Relaxed surfaces of NaTi2N3 (Cmc21)

Miller indices refer to the conventional cell with roughly a = 10.2 Å, b = 6.0 Å, c = 5.3 Å. A slab's termination, or an adsorbate's site, needn't be the most stable one. Unless it was free, the lattice is the bulk crystal's, which may come from another functional.

A (110) slab (12 N, 4 Na and 8 Ti atoms), relaxed in r2SCAN:
24
Lattice="5.2459 0 0 0 5.9297 0 0 0 23.5017" pbc="T T F"
N 1.833 1.55 7.48
Ti 0.048 1.845 7.53
Na 2.494 3.847 7.486
N 4.943 3.615 7.818
N 4.507 0.666 8.795
Ti 2.586 0.895 9.085
Ti 5.236 4.848 9.201
N 1.875 5.045 9.498
N 2.347 2.086 10.502
Na 5.094 1.835 10.913
Ti 2.609 3.882 10.873
N 4.512 4.236 10.892
Na 2.472 0.848 12.588
N 1.889 4.376 12.609
Ti 5.232 4.73 12.629
N 4.97 0.596 12.999
N 4.498 3.567 14.004
Ti 2.613 3.764 14.301
Ti 5.209 1.787 14.416
N 1.884 2.016 14.707
N 2.32 4.997 15.683
Ti 2.671 0.838 15.972
N 4.456 1.133 16.021
Na 5.117 4.765 16.016

A (010) slab (24 N, 8 Na and 16 Ti atoms), relaxed in r2SCAN:
48
Lattice="5.2459 0 0 0 10.216 0 0 0 25.2499" pbc="T T F"
N 4.432 2.09 7.452
N 4.432 8.126 7.452
Ti 2.688 1.736 7.644
Ti 2.688 8.48 7.644
Na 2.54 5.108 7.741
N 4.936 5.108 8.109
N 2.406 0 8.203
Na 5.143 0 8.558
Ti 5.193 3.36 8.642
Ti 5.193 6.856 8.642
N 1.889 3.041 8.776
N 1.889 7.175 8.776
N 4.49 3.045 10.436
N 4.49 7.171 10.436
Na 2.484 0 10.638
Ti 2.6 3.366 10.571
Ti 2.6 6.85 10.571
N 4.958 0 11.073
N 2.332 5.108 11.15
Na 5.097 5.108 11.632
Ti 5.219 1.74 11.666
Ti 5.219 8.476 11.666
N 1.872 2.064 11.812
N 1.872 8.152 11.812
N 4.495 2.064 13.438
N 4.495 8.152 13.438
Ti 2.596 1.74 13.584
Na 2.474 5.108 13.618
Ti 2.596 8.476 13.584
N 4.955 5.108 14.1
N 2.335 0 14.177
Na 5.107 0 14.611
Ti 5.223 3.366 14.679
Ti 5.223 6.85 14.679
N 1.867 3.045 14.814
N 1.867 7.171 14.814
N 4.512 3.041 16.474
N 4.512 7.175 16.474
Ti 2.57 3.36 16.608
Ti 2.57 6.856 16.608
Na 2.52 0 16.691
N 5.029 0 17.047
N 2.313 5.108 17.141
Na 5.163 5.108 17.509
Ti 0.065 1.736 17.606
Ti 0.065 8.48 17.606
N 1.809 2.09 17.798
N 1.809 8.126 17.798

A (221) slab (30 N, 10 Na and 20 Ti atoms), relaxed in r2SCAN with the first 24 atoms held:
60
Lattice="5.9297 0 0 2.8707 11.7046 0 0 0 27.165" pbc="T T F"
Ti 4.131 0.063 11.32
Ti 7.977 8.683 11.64
Ti 7.129 5.549 12.061
N 5.332 5.141 12.281
N 3.931 1.633 12.425
Ti 2.175 2.465 12.381
N 7.622 10.37 12.511
Na 4.089 10.905 12.779
N 7.484 7.264 12.873
N 2.375 4.296 12.958
Na 5.088 7.802 13.136
N 0.974 1.608 13.508
Ti 4.131 4.766 13.645
Ti 5.107 1.681 13.966
Ti 7.129 10.252 14.386
N 5.332 9.844 14.606
Ti 2.175 7.167 14.707
N 4.752 3.367 14.836
N 3.931 6.336 14.751
Na 1.218 3.903 15.104
N 4.613 0.262 15.198
N 2.375 8.998 15.284
Na 2.217 0.8 15.461
N 6.904 6.31 15.834
Ti 4.117 7.925 7.516
N 2.376 7.542 7.703
Ti 5.159 4.619 7.855
N 6.715 3.682 7.975
N 5.322 6.547 8.121
N 4.447 9.538 8.274
Na 8.022 10.049 8.551
N 3.862 3.974 8.903
Ti 7.011 7.08 8.952
Ti 2.021 3.979 9.319
Ti 1.211 0.876 9.734
N 5.442 0.381 10
Ti 5.048 9.486 10.048
N 6.794 8.624 10.097
N 1.647 5.679 10.167
Na 4.085 6.195 10.431
N 1.547 2.521 10.564
N 5.27 11.364 10.585
Na 5.077 3.051 10.736
N 3.842 8.626 11.188
Ti 4.139 9.495 15.967
Ti 5.06 6.442 16.377
Ti 4.343 3.213 16.8
Ti 5.155 0.014 17.004
N 4.028 11.262 17.085
N 2.52 2.663 17.156
N 4.785 8.285 17.221
Na 7.196 8.449 17.314
N 4.594 4.926 17.409
Na 2.116 5.071 17.622
N 5.447 1.763 17.731
Ti 1.391 1.47 18.059
N 6.931 10.676 18.111
Ti 5.156 10.538 18.519
N 1.986 0.379 19.47
Na 4.244 0.962 19.675

A (111) slab (18 N, 6 Na and 12 Ti atoms), relaxed in r2SCAN with the first 14 atoms held:
36
Lattice="5.9297 0 0 2.8707 7.3783 0 0 0 25.4555" pbc="T T F"
Na 6.959 6.13 10.668
N 0.872 1.172 11.099
Ti 5.046 1.975 11.319
Ti 4.07 5.003 11.987
N 3.845 0.807 12.119
N 2.273 4.547 12.067
N 5.246 3.531 12.444
Ti 2.048 0.732 12.576
Ti 7.002 3.76 13.244
N 4.425 6.375 13.298
Na 7.959 6.803 13.717
N 1.693 2.058 13.933
Na 4.089 2.481 14.357
N 6.802 4.902 14.788
N 3.694 4.48 7.52
Ti 2.168 5.47 7.711
Ti 4.139 1.376 8.276
N 2.495 0.812 8.529
N 6.784 4.581 8.528
N 8.26 7.286 8.452
Ti 4.936 4.4 8.888
Ti 1.093 0.076 9.52
N 4.51 2.626 9.612
Na 2.057 3.047 9.938
N 4.467 5.729 10.215
Ti 4.922 5.471 14.959
Ti 1.209 1.159 15.665
N 5.281 0.724 15.767
N 3.867 4.248 15.851
N 5.155 6.951 16.12
Ti 2.023 4.086 16.301
Ti 7.032 6.76 16.375
N 1.488 2.42 16.931
Na 5.048 2.683 17.212
N 7.635 5.485 17.515
Na 3.93 6.006 17.848
